Relaxed crystal structures

W5FeB18 (P3m1), relaxed in r2SCAN:
{"group": "P3m1", "cell": {"a": 5.187, "c": 9.275}, "sites": [["W", "1a", 0, 0, 0], ["W", "1a", 0, 0, 0.3283], ["W", "1b", "1/3", "2/3", 0.3292], ["W", "1b", "1/3", "2/3", 0.6696], ["W", "1c", "2/3", "1/3", 0.6631], ["Fe", "1c", "2/3", "1/3", 0.008], ["B", "6e", 0.3326, 0.0008, 0.4994], ["B", "6e", 0.3345, 0.0029, 0.8377], ["B", "6e", 0.3361, 0.0018, 0.1617]]}

CaW5B18 (P3m1), relaxed in r2SCAN:
{"group": "P3m1", "cell": {"a": 5.22, "c": 9.792}, "sites": [["Ca", "1a", 0, 0, 0], ["W", "1a", 0, 0, 0.3411], ["W", "1b", "1/3", "2/3", 0.0189], ["W", "1b", "1/3", "2/3", 0.6551], ["W", "1c", "2/3", "1/3", 0.3439], ["W", "1c", "2/3", "1/3", 0.6553], ["B", "6e", 0.0011, 0.3376, 0.1809], ["B", "6e", 0.0022, 0.3324, 0.4999], ["B", "6e", 0.0048, 0.3384, 0.8194]]}

W5CdB18 (P3m1), relaxed in r2SCAN:
{"group": "P3m1", "cell": {"a": 5.206, "c": 9.764}, "sites": [["W", "1a", 0, 0, 0], ["W", "1a", 0, 0, 0.3158], ["W", "1b", "1/3", "2/3", 0.0029], ["W", "1b", "1/3", "2/3", 0.6362], ["W", "1c", "2/3", "1/3", 0.3151], ["Cd", "1c", "2/3", "1/3", 0.6643], ["B", "6e", 0.0041, 0.3356, 0.4788], ["B", "6e", 0.0059, 0.3381, 0.8378], ["B", "6e", 0.3362, 0.0007, 0.1583]]}

W5SiB18 (P3m1), relaxed in r2SCAN:
{"group": "P3m1", "cell": {"a": 5.172, "c": 9.387}, "sites": [["W", "1a", 0, 0, 0], ["W", "1a", 0, 0, 0.3243], ["W", "1b", "1/3", "2/3", 0.3329], ["W", "1b", "1/3", "2/3", 0.6633], ["W", "1c", "2/3", "1/3", 0.6562], ["Si", "1c", "2/3", "1/3", 0.9957], ["B", "6e", 0.3331, 0.0017, 0.4951], ["B", "6e", 0.3366, 0.001, 0.1595], ["B", "6e", 0.3376, 0.0034, 0.8336]]}

W5MnB18 (P3m1), relaxed in r2SCAN:
{"group": "P3m1", "cell": {"a": 5.184, "c": 9.296}, "sites": [["W", "1a", 0, 0, 0], ["W", "1a", 0, 0, 0.3276], ["W", "1b", "1/3", "2/3", 0.33], ["W", "1b", "1/3", "2/3", 0.6685], ["W", "1c", "2/3", "1/3", 0.6626], ["Mn", "1c", "2/3", "1/3", 0.0044], ["B", "6e", 0.3328, 0.0011, 0.4986], ["B", "6e", 0.3348, 0.0028, 0.8368], ["B", "6e", 0.3363, 0.0015, 0.1614]]}

W5MnB18 (P3m1), relaxed in LDA:
{"group": "P3m1", "cell": {"a": 5.146, "c": 9.111}, "sites": [["W", "1a", 0, 0, 0], ["W", "1a", 0, 0, 0.3259], ["W", "1b", "1/3", "2/3", 0.0006], ["W", "1b", "1/3", "2/3", 0.6566], ["W", "1c", "2/3", "1/3", 0.6626], ["Mn", "1c", "2/3", "1/3", 0.3268], ["B", "6e", 0.3328, 0.0011, 0.8287], ["B", "6e", 0.3338, 0.0015, 0.4896], ["B", "6e", 0.3377, 0.0021, 0.1687]]}

W5B18P (P3m1), relaxed in r2SCAN:
{"group": "P3m1", "cell": {"a": 5.191, "c": 9.509}, "sites": [["W", "1a", 0, 0, 0], ["W", "1a", 0, 0, 0.3231], ["W", "1b", "1/3", "2/3", 0.3281], ["W", "1b", "1/3", "2/3", 0.6547], ["W", "1c", "2/3", "1/3", 0.6512], ["B", "6e", 0.3326, 0.0005, 0.8227], ["B", "6e", 0.3337, 0.002, 0.4895], ["B", "6e", 0.3352, 0.0011, 0.1598], ["P", "1c", "2/3", "1/3", 0.9596]]}

SrW5B18 (P3m1), relaxed in r2SCAN:
{"group": "P3m1", "cell": {"a": 5.226, "c": 10.138}, "sites": [["Sr", "1a", 0, 0, 0], ["W", "1a", 0, 0, 0.3446], ["W", "1b", "1/3", "2/3", 0.3464], ["W", "1b", "1/3", "2/3", 0.6489], ["W", "1c", "2/3", "1/3", 0.6544], ["W", "1c", "2/3", "1/3", 0.9583], ["B", "6e", 0.3321, 0.0017, 0.4983], ["B", "6e", 0.3345, 0.0012, 0.8067], ["B", "6e", 0.3395, 0.0022, 0.1913]]}

W5InB18 (P3m1), relaxed in r2SCAN:
{"group": "P3m1", "cell": {"a": 5.205, "c": 9.77}, "sites": [["W", "1a", 0, 0, 0], ["W", "1a", 0, 0, 0.3138], ["W", "1b", "1/3", "2/3", 0.0008], ["W", "1b", "1/3", "2/3", 0.634], ["W", "1c", "2/3", "1/3", 0.3124], ["In", "1c", "2/3", "1/3", 0.6612], ["B", "6e", 0.0023, 0.3338, 0.4775], ["B", "6e", 0.0051, 0.3374, 0.8364], ["B", "6e", 0.336, 0.0001, 0.157]]}

W5CoB18 (P3m1), relaxed in r2SCAN:
{"group": "P3m1", "cell": {"a": 5.19, "c": 9.278}, "sites": [["W", "1a", 0, 0, 0], ["W", "1a", 0, 0, 0.3286], ["W", "1b", "1/3", "2/3", 0.3299], ["W", "1b", "1/3", "2/3", 0.671], ["W", "1c", "2/3", "1/3", 0.6596], ["Co", "1c", "2/3", "1/3", 0.0217], ["B", "6e", 0.3321, 0.0006, 0.5], ["B", "6e", 0.3351, 0.0037, 0.8382], ["B", "6e", 0.3356, 0.0016, 0.162]]}
